Relaxed surfaces of Co16B15 (Cm)

Miller indices refer to the conventional cell with roughly a = 7.8 Å, b = 12.1 Å, c = 6.4 Å, beta = 127.2°. A slab's termination, or an adsorbate's site, needn't be the most stable one. Unless it was free, the lattice is the bulk crystal's, which may come from another functional.

A (021) slab (60 B and 64 Co atoms), relaxed in RPBE with the first 62 atoms held:
124
Lattice="7.8812 0 0 -0.029 16.0461 0 0 0 20.6934" pbc="T T F"
B 0.472 3.941 9.016
B 4.397 3.933 9.016
B 1.465 7.906 9.024
B 5.396 7.932 9.009
B 0.457 11.964 9.016
B 4.382 11.956 9.016
B 1.451 15.93 9.024
B 5.382 15.955 9.009
Co 1.443 2.04 9.16
Co 5.384 2.042 9.158
Co 0.476 6.07 9.179
Co 4.461 6.06 9.167
Co 1.429 10.063 9.16
Co 5.37 10.065 9.158
Co 0.461 14.093 9.179
Co 4.447 14.083 9.167
Co 3.413 0.389 9.608
Co 7.365 0.394 9.581
Co 2.447 4.4 9.596
Co 6.383 4.383 9.583
Co 3.399 8.412 9.608
Co 7.351 8.418 9.581
Co 2.433 12.423 9.596
Co 6.369 12.406 9.583
B 3.427 2.519 9.73
B 7.367 2.522 9.728
B 6.384 6.534 9.731
B 3.412 10.542 9.73
B 7.353 10.545 9.728
B 6.37 14.557 9.731
B 0.456 1.576 10.998
B 4.412 1.575 11.006
B 1.465 5.602 10.962
B 5.396 5.583 10.985
B 0.441 9.6 10.998
B 4.398 9.598 11.006
B 1.451 13.625 10.962
B 5.382 13.606 10.985
Co 0.467 3.706 11.142
Co 4.408 3.709 11.139
Co 1.433 7.673 11.086
Co 5.377 7.724 11.146
Co 0.453 11.729 11.142
Co 4.393 11.732 11.139
Co 1.418 15.696 11.086
Co 5.363 15.747 11.146
Co 2.443 2.058 11.539
Co 2.428 10.081 11.539
Co 6.388 2.068 11.558
Co 3.399 6.091 11.56
Co 7.351 6.064 11.561
Co 6.373 10.091 11.558
Co 3.384 14.114 11.56
Co 7.336 14.087 11.561
B 3.414 0.167 11.699
B 7.372 0.204 11.744
B 2.431 4.209 11.701
B 6.372 4.174 11.731
B 3.399 8.19 11.699
B 7.358 8.227 11.744
B 2.417 12.233 11.701
B 6.357 12.197 11.731
B 1.441 2.24 7.115
B 5.371 2.247 7.103
B 0.498 6.261 7.118
B 4.416 6.27 7.128
B 1.427 10.264 7.115
B 5.356 10.27 7.103
B 0.483 14.284 7.118
B 4.402 14.293 7.128
Co 0.514 0.342 7.292
Co 4.449 0.335 7.296
Co 1.42 4.365 7.296
Co 5.348 4.358 7.276
Co 0.499 8.365 7.292
Co 4.435 8.358 7.296
Co 1.405 12.388 7.296
Co 5.333 12.381 7.276
B 2.463 0.819 7.624
B 6.394 0.839 7.594
Co 3.421 2.7 7.61
Co 7.368 2.707 7.607
B 7.347 4.846 7.601
Co 2.427 6.733 7.591
Co 6.387 6.72 7.6
B 2.448 8.843 7.624
B 6.379 8.862 7.594
Co 3.406 10.723 7.61
Co 7.353 10.73 7.607
B 7.332 12.869 7.601
Co 6.373 14.743 7.6
Co 2.413 14.756 7.591
B 3.403 4.881 7.679
B 3.389 12.904 7.679
B 5.364 3.273 13.013
B 5.35 11.296 13.013
Co 0.557 1.391 13.065
Co 4.388 1.384 13.056
B 1.475 3.272 13.115
Co 1.454 5.407 13.107
Co 5.375 5.409 13.096
B 0.488 7.27 13.143
B 4.405 7.281 13.118
Co 0.543 9.414 13.065
Co 4.373 9.407 13.056
B 1.461 11.296 13.115
Co 1.439 13.43 13.107
Co 5.36 13.432 13.096
B 0.473 15.293 13.143
B 4.391 15.304 13.118
Co 3.408 3.767 13.442
Co 7.344 3.81 13.438
Co 6.419 7.69 13.427
Co 2.467 7.753 13.445
Co 3.393 11.79 13.442
Co 7.33 11.833 13.438
Co 6.405 15.713 13.427
Co 2.452 15.776 13.445
B 2.494 1.852 13.603
B 3.404 5.86 13.61
B 7.337 5.865 13.636
B 2.48 9.875 13.603
B 3.39 13.883 13.61
B 7.323 13.888 13.636

A (021) slab (60 B and 64 Co atoms), relaxed in RPBE with the first 62 atoms held:
124
Lattice="7.8812 0 0 -0.029 16.0461 0 0 0 20.6934" pbc="T T F"
B 1.441 2.24 5.865
B 5.371 2.247 5.853
B 0.498 6.261 5.868
B 4.416 6.27 5.878
B 1.427 10.264 5.865
B 5.356 10.27 5.853
B 0.483 14.284 5.868
B 4.402 14.293 5.878
Co 0.514 0.342 6.042
Co 4.449 0.335 6.046
Co 1.42 4.365 6.046
Co 5.348 4.358 6.026
Co 0.499 8.365 6.042
Co 4.435 8.358 6.046
Co 1.405 12.388 6.046
Co 5.333 12.381 6.026
B 6.394 0.839 6.344
Co 2.427 6.733 6.341
Co 6.387 6.72 6.35
B 6.379 8.862 6.344
Co 6.373 14.743 6.35
Co 2.413 14.756 6.341
B 2.463 0.819 6.374
Co 3.421 2.7 6.36
Co 7.368 2.707 6.357
B 7.347 4.846 6.351
B 3.403 4.881 6.429
B 2.448 8.843 6.374
Co 3.406 10.723 6.36
Co 7.353 10.73 6.357
B 3.389 12.904 6.429
B 7.332 12.869 6.351
B 0.472 3.941 7.766
B 4.397 3.933 7.766
B 1.465 7.906 7.774
B 5.396 7.932 7.759
B 0.457 11.964 7.766
B 4.382 11.956 7.766
B 1.451 15.93 7.774
B 5.382 15.955 7.759
Co 1.443 2.04 7.91
Co 5.384 2.042 7.908
Co 0.476 6.07 7.929
Co 4.461 6.06 7.917
Co 1.429 10.063 7.91
Co 5.37 10.065 7.908
Co 0.461 14.093 7.929
Co 4.447 14.083 7.917
Co 7.365 0.394 8.331
Co 2.447 4.4 8.346
Co 6.383 4.383 8.333
Co 7.351 8.418 8.331
Co 2.433 12.423 8.346
Co 6.369 12.406 8.333
Co 3.413 0.389 8.358
Co 3.399 8.412 8.358
B 3.427 2.519 8.48
B 7.367 2.522 8.478
B 6.384 6.534 8.481
B 3.412 10.542 8.48
B 7.353 10.545 8.478
B 6.37 14.557 8.481
B 5.389 5.596 9.748
B 5.374 13.619 9.748
B 0.452 1.581 9.764
B 4.41 1.58 9.767
B 1.439 5.586 9.754
Co 1.418 7.659 9.82
B 0.438 9.604 9.764
B 4.395 9.603 9.767
B 1.425 13.609 9.754
Co 1.404 15.682 9.82
Co 0.467 3.682 9.908
Co 4.416 3.721 9.874
Co 5.359 7.72 9.889
Co 0.453 11.705 9.908
Co 4.401 11.744 9.874
Co 5.344 15.743 9.889
Co 2.446 2.094 10.267
Co 3.369 6.105 10.283
Co 7.346 6.075 10.309
Co 2.432 10.117 10.267
Co 3.355 14.128 10.283
Co 7.332 14.098 10.309
B 3.404 0.149 10.429
Co 6.374 2.074 10.407
B 3.389 8.172 10.429
Co 6.36 10.097 10.407
B 7.376 0.183 10.481
B 2.425 4.201 10.469
B 6.356 4.167 10.46
B 7.361 8.206 10.481
B 2.41 12.224 10.469
B 6.341 12.19 10.46
Co 0.559 1.39 11.809
Co 4.365 1.374 11.802
B 5.349 3.286 11.782
Co 5.362 5.418 11.836
Co 0.545 9.413 11.809
Co 4.351 9.397 11.802
B 5.335 11.309 11.782
Co 5.347 13.442 11.836
B 1.468 3.273 11.885
Co 1.442 5.407 11.867
B 0.479 7.275 11.903
B 4.39 7.281 11.865
B 1.453 11.296 11.885
Co 1.427 13.43 11.867
B 0.465 15.298 11.903
B 4.376 15.304 11.865
Co 3.404 3.767 12.196
Co 7.331 3.826 12.189
Co 6.408 7.702 12.164
Co 2.455 7.751 12.182
Co 3.39 11.79 12.196
Co 7.317 11.849 12.189
Co 6.394 15.725 12.164
Co 2.44 15.775 12.182
B 2.483 1.848 12.345
B 3.393 5.861 12.348
B 2.468 9.871 12.345
B 3.378 13.884 12.348
B 7.324 5.876 12.387
B 7.309 13.899 12.387

A (021) slab (60 B and 64 Co atoms), relaxed in RPBE with the first 62 atoms held:
124
Lattice="7.8812 0 0 -0.029 16.0461 0 0 0 20.6934" pbc="T T F"
B 2.494 1.852 5.841
B 3.404 5.86 5.834
B 7.337 5.865 5.808
B 2.48 9.875 5.841
B 3.39 13.883 5.834
B 7.323 13.888 5.808
Co 3.408 3.767 6.001
Co 7.344 3.81 6.005
Co 6.419 7.69 6.017
Co 2.467 7.753 5.999
Co 3.393 11.79 6.001
Co 7.33 11.833 6.005
Co 6.405 15.713 6.017
Co 2.452 15.776 5.999
B 1.475 3.272 6.328
Co 1.454 5.407 6.336
Co 5.375 5.409 6.347
B 0.488 7.27 6.3
B 4.405 7.281 6.325
B 1.461 11.296 6.328
Co 1.439 13.43 6.336
Co 5.36 13.432 6.347
B 0.473 15.293 6.3
B 4.391 15.304 6.325
Co 0.557 1.391 6.378
Co 4.388 1.384 6.387
B 5.364 3.273 6.43
Co 0.543 9.414 6.378
Co 4.373 9.407 6.387
B 5.35 11.296 6.43
B 3.414 0.167 7.744
B 7.372 0.204 7.7
B 2.431 4.209 7.742
B 6.372 4.174 7.713
B 3.399 8.19 7.744
B 7.358 8.227 7.7
B 2.417 12.233 7.742
B 6.357 12.197 7.713
Co 2.443 2.058 7.905
Co 6.388 2.068 7.886
Co 3.399 6.091 7.883
Co 7.351 6.064 7.882
Co 2.428 10.081 7.905
Co 6.373 10.091 7.886
Co 3.384 14.114 7.883
Co 7.336 14.087 7.882
Co 0.467 3.706 8.302
Co 4.408 3.709 8.304
Co 5.377 7.724 8.297
Co 0.453 11.729 8.302
Co 4.393 11.732 8.304
Co 5.363 15.747 8.297
B 0.456 1.576 8.445
B 4.412 1.575 8.438
Co 1.433 7.673 8.358
B 0.441 9.6 8.445
B 4.398 9.598 8.438
Co 1.418 15.696 8.358
B 1.465 5.602 8.481
B 5.396 5.583 8.458
B 1.451 13.625 8.481
B 5.382 13.606 8.458
B 3.42 2.51 9.74
B 7.359 2.513 9.73
B 6.391 6.524 9.734
B 3.405 10.533 9.74
B 7.344 10.536 9.73
B 6.377 14.547 9.734
Co 3.406 0.4 9.836
Co 2.457 4.404 9.849
Co 3.391 8.424 9.836
Co 2.443 12.427 9.849
Co 7.364 0.381 9.85
Co 6.397 4.39 9.851
Co 7.35 8.404 9.85
Co 6.383 12.413 9.851
Co 1.424 2.017 10.283
Co 5.383 2.013 10.278
Co 4.474 6.032 10.279
Co 0.505 6.063 10.257
Co 1.41 10.04 10.283
Co 5.368 10.036 10.278
Co 0.49 14.086 10.257
Co 4.46 14.055 10.279
B 0.453 3.931 10.436
B 4.389 3.928 10.444
B 1.489 7.915 10.441
B 5.405 7.933 10.44
B 0.438 11.954 10.436
B 4.374 11.951 10.444
B 1.474 15.938 10.441
B 5.391 15.956 10.44
B 2.461 0.821 11.839
Co 3.414 2.694 11.84
Co 7.361 2.703 11.844
B 7.347 4.847 11.847
B 3.403 4.877 11.777
Co 6.391 6.717 11.847
B 2.446 8.844 11.839
Co 3.4 10.717 11.84
Co 7.347 10.726 11.844
B 3.389 12.9 11.777
B 7.332 12.87 11.847
Co 6.376 14.74 11.847
B 6.394 0.835 11.852
Co 2.432 6.729 11.86
B 6.38 8.858 11.852
Co 2.417 14.752 11.86
Co 1.418 4.365 12.143
Co 1.404 12.388 12.143
Co 0.511 0.34 12.156
Co 4.448 0.33 12.157
Co 5.352 4.357 12.167
Co 0.496 8.363 12.156
Co 4.434 8.353 12.157
Co 5.338 12.38 12.167
B 1.434 2.24 12.334
B 5.368 2.246 12.338
B 0.498 6.261 12.327
B 4.42 6.266 12.319
B 1.42 10.263 12.334
B 5.354 10.269 12.338
B 0.483 14.284 12.327
B 4.406 14.289 12.319

A (021) slab with N added as an adsorbate (60 B, 64 Co and 1 N atoms, net moment 2.1 μB), relaxed in RPBE with the first 62 atoms held:
125
Lattice="7.8812 0 0 -0.029 16.0461 0 0 0 20.6934" pbc="T T F"
B 1.441 2.24 5.865
B 5.371 2.247 5.853
B 0.498 6.261 5.868
B 4.416 6.27 5.878
B 1.427 10.264 5.865
B 5.356 10.27 5.853
B 0.483 14.284 5.868
B 4.402 14.293 5.878
Co 0.514 0.342 6.042
Co 4.449 0.335 6.046
Co 1.42 4.365 6.046
Co 5.348 4.358 6.026
Co 0.499 8.365 6.042
Co 4.435 8.358 6.046
Co 1.405 12.388 6.046
Co 5.333 12.381 6.026
B 6.394 0.839 6.344
Co 2.427 6.733 6.341
Co 6.387 6.72 6.35
B 6.379 8.862 6.344
Co 6.373 14.743 6.35
Co 2.413 14.756 6.341
B 2.463 0.819 6.374
Co 3.421 2.7 6.36
Co 7.368 2.707 6.357
B 7.347 4.846 6.351
B 3.403 4.881 6.429
B 2.448 8.843 6.374
Co 3.406 10.723 6.36
Co 7.353 10.73 6.357
B 3.389 12.904 6.429
B 7.332 12.869 6.351
B 0.472 3.941 7.766
B 4.397 3.933 7.766
B 1.465 7.906 7.774
B 5.396 7.932 7.759
B 0.457 11.964 7.766
B 4.382 11.956 7.766
B 1.451 15.93 7.774
B 5.382 15.955 7.759
Co 1.443 2.04 7.91
Co 5.384 2.042 7.908
Co 0.476 6.07 7.929
Co 4.461 6.06 7.917
Co 1.429 10.063 7.91
Co 5.37 10.065 7.908
Co 0.461 14.093 7.929
Co 4.447 14.083 7.917
Co 7.365 0.394 8.331
Co 2.447 4.4 8.346
Co 6.383 4.383 8.333
Co 7.351 8.418 8.331
Co 2.433 12.423 8.346
Co 6.369 12.406 8.333
Co 3.413 0.389 8.358
Co 3.399 8.412 8.358
B 3.427 2.519 8.48
B 7.367 2.522 8.478
B 6.384 6.534 8.481
B 3.412 10.542 8.48
B 7.353 10.545 8.478
B 6.37 14.557 8.481
B 1.448 5.59 9.748
B 5.371 13.615 9.75
B 0.462 1.572 9.767
B 4.395 1.573 9.75
B 5.395 5.586 9.756
Co 1.425 7.656 9.819
B 0.438 9.607 9.765
B 4.397 9.605 9.767
B 1.427 13.608 9.755
Co 1.404 15.663 9.79
Co 0.471 3.692 9.902
Co 4.417 3.704 9.883
Co 5.361 7.72 9.892
Co 0.452 11.708 9.911
Co 4.399 11.745 9.877
Co 5.347 15.72 9.887
Co 2.43 2.047 10.316
Co 6.374 2.046 10.306
Co 3.385 6.096 10.295
Co 7.347 6.085 10.308
Co 2.433 10.12 10.27
Co 3.355 14.123 10.286
Co 7.332 14.101 10.313
B 3.406 0.136 10.418
B 3.395 8.17 10.429
Co 6.36 10.104 10.408
B 7.405 0.157 10.462
B 2.429 4.191 10.46
B 6.367 4.18 10.482
B 7.364 8.211 10.484
B 2.406 12.231 10.474
B 6.336 12.198 10.468
Co 4.397 1.381 11.841
Co 0.545 9.425 11.812
Co 4.352 9.409 11.802
B 5.336 11.33 11.787
Co 0.396 1.49 11.892
B 5.416 3.247 11.928
B 1.455 3.308 11.88
Co 1.446 5.421 11.855
Co 5.377 5.405 11.862
B 0.487 7.296 11.901
B 4.402 7.28 11.87
B 1.449 11.315 11.889
Co 1.42 13.463 11.877
Co 5.346 13.481 11.85
B 0.434 15.328 11.874
B 4.35 15.311 11.866
Co 2.404 15.851 12.149
Co 3.392 3.756 12.195
Co 7.366 3.859 12.238
Co 6.41 7.704 12.166
Co 2.465 7.758 12.179
Co 3.386 11.814 12.198
Co 7.314 11.877 12.191
Co 6.368 15.808 12.214
N 6.311 2.042 12.311
B 2.468 9.883 12.345
B 3.356 13.908 12.349
B 2.434 1.87 12.367
B 3.402 5.864 12.351
B 7.349 5.898 12.392
B 7.293 13.927 12.393

A (021) slab with N added as an adsorbate (60 B, 64 Co and 1 N atoms, net moment 1.5 μB), relaxed in RPBE with the first 62 atoms held:
125
Lattice="7.8812 0 0 -0.029 16.0461 0 0 0 20.6934" pbc="T T F"
B 1.441 2.24 5.865
B 5.371 2.247 5.853
B 0.498 6.261 5.868
B 4.416 6.27 5.878
B 1.427 10.264 5.865
B 5.356 10.27 5.853
B 0.483 14.284 5.868
B 4.402 14.293 5.878
Co 0.514 0.342 6.042
Co 4.449 0.335 6.046
Co 1.42 4.365 6.046
Co 5.348 4.358 6.026
Co 0.499 8.365 6.042
Co 4.435 8.358 6.046
Co 1.405 12.388 6.046
Co 5.333 12.381 6.026
B 6.394 0.839 6.344
Co 2.427 6.733 6.341
Co 6.387 6.72 6.35
B 6.379 8.862 6.344
Co 6.373 14.743 6.35
Co 2.413 14.756 6.341
B 2.463 0.819 6.374
Co 3.421 2.7 6.36
Co 7.368 2.707 6.357
B 7.347 4.846 6.351
B 3.403 4.881 6.429
B 2.448 8.843 6.374
Co 3.406 10.723 6.36
Co 7.353 10.73 6.357
B 3.389 12.904 6.429
B 7.332 12.869 6.351
B 0.472 3.941 7.766
B 4.397 3.933 7.766
B 1.465 7.906 7.774
B 5.396 7.932 7.759
B 0.457 11.964 7.766
B 4.382 11.956 7.766
B 1.451 15.93 7.774
B 5.382 15.955 7.759
Co 1.443 2.04 7.91
Co 5.384 2.042 7.908
Co 0.476 6.07 7.929
Co 4.461 6.06 7.917
Co 1.429 10.063 7.91
Co 5.37 10.065 7.908
Co 0.461 14.093 7.929
Co 4.447 14.083 7.917
Co 7.365 0.394 8.331
Co 2.447 4.4 8.346
Co 6.383 4.383 8.333
Co 7.351 8.418 8.331
Co 2.433 12.423 8.346
Co 6.369 12.406 8.333
Co 3.413 0.389 8.358
Co 3.399 8.412 8.358
B 3.427 2.519 8.48
B 7.367 2.522 8.478
B 6.384 6.534 8.481
B 3.412 10.542 8.48
B 7.353 10.545 8.478
B 6.37 14.557 8.481
B 1.444 5.602 9.739
B 5.391 5.598 9.742
B 1.436 13.611 9.747
B 5.367 13.616 9.745
B 0.458 1.58 9.787
B 4.4 1.578 9.782
Co 1.423 7.664 9.825
B 0.443 9.605 9.759
B 4.399 9.605 9.763
Co 1.408 15.689 9.816
Co 0.467 3.702 9.887
Co 4.421 3.705 9.868
Co 5.36 7.722 9.891
Co 0.456 11.704 9.906
Co 4.402 11.741 9.872
Co 5.344 15.754 9.892
Co 2.427 2.073 10.303
Co 3.379 6.107 10.276
Co 7.346 6.089 10.305
Co 2.436 10.114 10.266
Co 3.363 14.122 10.286
Co 7.323 14.081 10.28
B 3.388 0.15 10.444
Co 6.402 2.067 10.423
B 2.426 4.21 10.442
B 3.393 8.176 10.428
Co 6.365 10.094 10.397
B 7.402 0.194 10.509
B 6.361 4.172 10.45
B 7.362 8.211 10.477
B 2.418 12.219 10.462
B 6.344 12.188 10.461
Co 4.373 1.371 11.804
B 5.365 3.316 11.774
B 1.453 3.361 11.788
Co 5.369 5.442 11.829
Co 0.548 9.413 11.802
Co 4.359 9.401 11.798
B 5.338 11.297 11.78
Co 5.346 13.419 11.841
B 0.417 15.207 11.789
B 4.364 15.273 11.836
Co 0.565 1.364 11.941
Co 1.451 5.452 11.85
B 0.484 7.296 11.915
B 4.401 7.301 11.87
B 1.45 11.285 11.891
Co 1.419 13.387 11.859
Co 3.425 3.841 12.169
Co 7.342 3.867 12.172
Co 6.415 7.724 12.165
Co 2.464 7.772 12.185
Co 3.39 11.774 12.196
Co 7.312 11.81 12.192
Co 2.425 15.693 12.233
Co 6.375 15.695 12.163
B 2.472 9.871 12.349
B 3.376 13.845 12.347
B 3.403 5.903 12.354
B 7.333 5.898 12.388
B 7.297 13.854 12.38
B 2.496 2.123 12.594
N 1.922 1.033 13.277

A (021) slab with O added as an adsorbate (60 B, 64 Co and 1 O atoms, net moment 1 μB), relaxed in RPBE with the first 62 atoms held:
125
Lattice="7.8812 0 0 -0.029 16.0461 0 0 0 20.6934" pbc="T T F"
B 1.441 2.24 5.865
B 5.371 2.247 5.853
B 0.498 6.261 5.868
B 4.416 6.27 5.878
B 1.427 10.264 5.865
B 5.356 10.27 5.853
B 0.483 14.284 5.868
B 4.402 14.293 5.878
Co 0.514 0.342 6.042
Co 4.449 0.335 6.046
Co 1.42 4.365 6.046
Co 5.348 4.358 6.026
Co 0.499 8.365 6.042
Co 4.435 8.358 6.046
Co 1.405 12.388 6.046
Co 5.333 12.381 6.026
B 6.394 0.839 6.344
Co 2.427 6.733 6.341
Co 6.387 6.72 6.35
B 6.379 8.862 6.344
Co 6.373 14.743 6.35
Co 2.413 14.756 6.341
B 2.463 0.819 6.374
Co 3.421 2.7 6.36
Co 7.368 2.707 6.357
B 7.347 4.846 6.351
B 3.403 4.881 6.429
B 2.448 8.843 6.374
Co 3.406 10.723 6.36
Co 7.353 10.73 6.357
B 3.389 12.904 6.429
B 7.332 12.869 6.351
B 0.472 3.941 7.766
B 4.397 3.933 7.766
B 1.465 7.906 7.774
B 5.396 7.932 7.759
B 0.457 11.964 7.766
B 4.382 11.956 7.766
B 1.451 15.93 7.774
B 5.382 15.955 7.759
Co 1.443 2.04 7.91
Co 5.384 2.042 7.908
Co 0.476 6.07 7.929
Co 4.461 6.06 7.917
Co 1.429 10.063 7.91
Co 5.37 10.065 7.908
Co 0.461 14.093 7.929
Co 4.447 14.083 7.917
Co 7.365 0.394 8.331
Co 2.447 4.4 8.346
Co 6.383 4.383 8.333
Co 7.351 8.418 8.331
Co 2.433 12.423 8.346
Co 6.369 12.406 8.333
Co 3.413 0.389 8.358
Co 3.399 8.412 8.358
B 3.427 2.519 8.48
B 7.367 2.522 8.478
B 6.384 6.534 8.481
B 3.412 10.542 8.48
B 7.353 10.545 8.478
B 6.37 14.557 8.481
B 1.446 5.587 9.746
B 5.379 5.596 9.746
B 1.433 13.622 9.743
B 5.376 13.622 9.745
B 0.457 1.581 9.759
B 4.413 1.582 9.764
Co 1.42 7.664 9.815
B 0.444 9.599 9.775
B 4.388 9.606 9.774
Co 1.409 15.685 9.823
Co 0.47 3.68 9.907
Co 4.414 3.722 9.874
Co 5.362 7.732 9.89
Co 0.459 11.723 9.887
Co 4.401 11.732 9.873
Co 5.346 15.745 9.89
Co 2.451 2.092 10.267
Co 3.368 6.119 10.3
Co 7.338 6.054 10.284
Co 2.413 10.1 10.308
Co 3.365 14.131 10.277
Co 7.333 14.107 10.306
B 3.407 0.152 10.429
Co 6.379 2.072 10.398
B 3.378 8.183 10.439
Co 6.388 10.105 10.406
B 7.377 0.185 10.477
B 2.431 4.198 10.466
B 6.357 4.164 10.461
B 7.379 8.212 10.502
B 2.42 12.232 10.451
B 6.343 12.199 10.452
Co 0.563 1.386 11.802
Co 4.373 1.372 11.799
B 5.351 3.27 11.781
Co 5.357 5.391 11.838
B 0.443 7.189 11.8
B 4.405 7.258 11.838
Co 4.378 9.397 11.788
B 5.349 11.328 11.779
B 1.458 11.364 11.791
Co 5.354 13.451 11.834
B 1.468 3.258 11.886
Co 1.435 5.373 11.86
Co 0.5 9.412 11.889
Co 1.438 13.459 11.856
B 0.47 15.31 11.909
B 4.384 15.313 11.867
Co 3.406 3.749 12.199
Co 7.33 3.789 12.192
Co 2.473 7.67 12.216
Co 6.397 7.657 12.164
Co 3.406 11.831 12.2
Co 7.336 11.873 12.166
Co 6.4 15.737 12.165
Co 2.448 15.785 12.185
B 2.487 1.842 12.348
B 3.391 5.831 12.353
B 7.315 5.832 12.38
B 3.388 13.908 12.354
B 7.319 13.912 12.387
B 2.534 10.036 12.585
O 1.864 9.144 13.38

A (021) slab with O added as an adsorbate (60 B, 64 Co and 1 O atoms, net moment 1 μB), relaxed in RPBE with the first 62 atoms held:
125
Lattice="7.8812 0 0 -0.029 16.0461 0 0 0 20.6934" pbc="T T F"
B 2.494 1.852 5.841
B 3.404 5.86 5.834
B 7.337 5.865 5.808
B 2.48 9.875 5.841
B 3.39 13.883 5.834
B 7.323 13.888 5.808
Co 3.408 3.767 6.001
Co 7.344 3.81 6.005
Co 6.419 7.69 6.017
Co 2.467 7.753 5.999
Co 3.393 11.79 6.001
Co 7.33 11.833 6.005
Co 6.405 15.713 6.017
Co 2.452 15.776 5.999
B 1.475 3.272 6.328
Co 1.454 5.407 6.336
Co 5.375 5.409 6.347
B 0.488 7.27 6.3
B 4.405 7.281 6.325
B 1.461 11.296 6.328
Co 1.439 13.43 6.336
Co 5.36 13.432 6.347
B 0.473 15.293 6.3
B 4.391 15.304 6.325
Co 0.557 1.391 6.378
Co 4.388 1.384 6.387
B 5.364 3.273 6.43
Co 0.543 9.414 6.378
Co 4.373 9.407 6.387
B 5.35 11.296 6.43
B 3.414 0.167 7.744
B 7.372 0.204 7.7
B 2.431 4.209 7.742
B 6.372 4.174 7.713
B 3.399 8.19 7.744
B 7.358 8.227 7.7
B 2.417 12.233 7.742
B 6.357 12.197 7.713
Co 2.443 2.058 7.905
Co 6.388 2.068 7.886
Co 3.399 6.091 7.883
Co 7.351 6.064 7.882
Co 2.428 10.081 7.905
Co 6.373 10.091 7.886
Co 3.384 14.114 7.883
Co 7.336 14.087 7.882
Co 0.467 3.706 8.302
Co 4.408 3.709 8.304
Co 5.377 7.724 8.297
Co 0.453 11.729 8.302
Co 4.393 11.732 8.304
Co 5.363 15.747 8.297
B 0.456 1.576 8.445
B 4.412 1.575 8.438
Co 1.433 7.673 8.358
B 0.441 9.6 8.445
B 4.398 9.598 8.438
Co 1.418 15.696 8.358
B 1.465 5.602 8.481
B 5.396 5.583 8.458
B 1.451 13.625 8.481
B 5.382 13.606 8.458
B 3.423 2.502 9.735
B 7.36 2.512 9.728
B 6.388 6.522 9.743
B 3.408 10.536 9.735
B 7.335 10.536 9.728
B 6.377 14.547 9.733
Co 3.408 0.399 9.836
Co 7.364 0.38 9.849
Co 2.461 4.387 9.841
Co 3.387 8.421 9.839
Co 2.443 12.433 9.846
Co 6.401 4.401 9.85
Co 7.351 8.391 9.853
Co 6.379 12.411 9.852
Co 1.425 2.011 10.279
Co 5.387 2.015 10.276
Co 4.462 6.044 10.319
Co 0.538 6.062 10.254
Co 5.365 10.016 10.295
Co 1.401 10.063 10.258
Co 0.491 14.088 10.257
Co 4.46 14.059 10.276
B 0.456 3.928 10.432
B 4.397 3.923 10.431
B 5.392 7.924 10.441
B 0.436 11.957 10.434
B 4.375 11.956 10.443
B 1.475 15.937 10.439
B 5.392 15.955 10.437
B 1.49 7.912 10.457
B 3.4 4.82 11.719
B 2.463 0.815 11.839
Co 3.418 2.68 11.836
Co 7.365 2.698 11.841
B 7.359 4.839 11.848
Co 6.417 6.713 11.826
B 2.408 8.911 11.757
B 6.403 8.876 11.842
Co 3.392 10.744 11.832
Co 7.342 10.744 11.843
B 3.388 12.91 11.773
B 7.333 12.88 11.846
Co 6.378 14.744 11.847
B 6.399 0.83 11.852
Co 2.425 6.732 11.906
Co 2.418 14.756 11.858
Co 1.425 4.35 12.135
Co 1.403 12.401 12.141
Co 0.513 0.34 12.157
Co 4.451 0.326 12.156
Co 5.368 4.318 12.168
Co 0.488 8.388 12.165
Co 4.459 8.449 12.178
Co 5.339 12.396 12.171
B 1.44 2.233 12.332
B 5.373 2.228 12.344
B 0.511 6.263 12.325
B 1.412 10.285 12.332
B 5.355 10.3 12.347
B 0.484 14.29 12.328
B 4.406 14.294 12.319
B 4.462 6.103 12.537
O 3.848 7.013 13.358
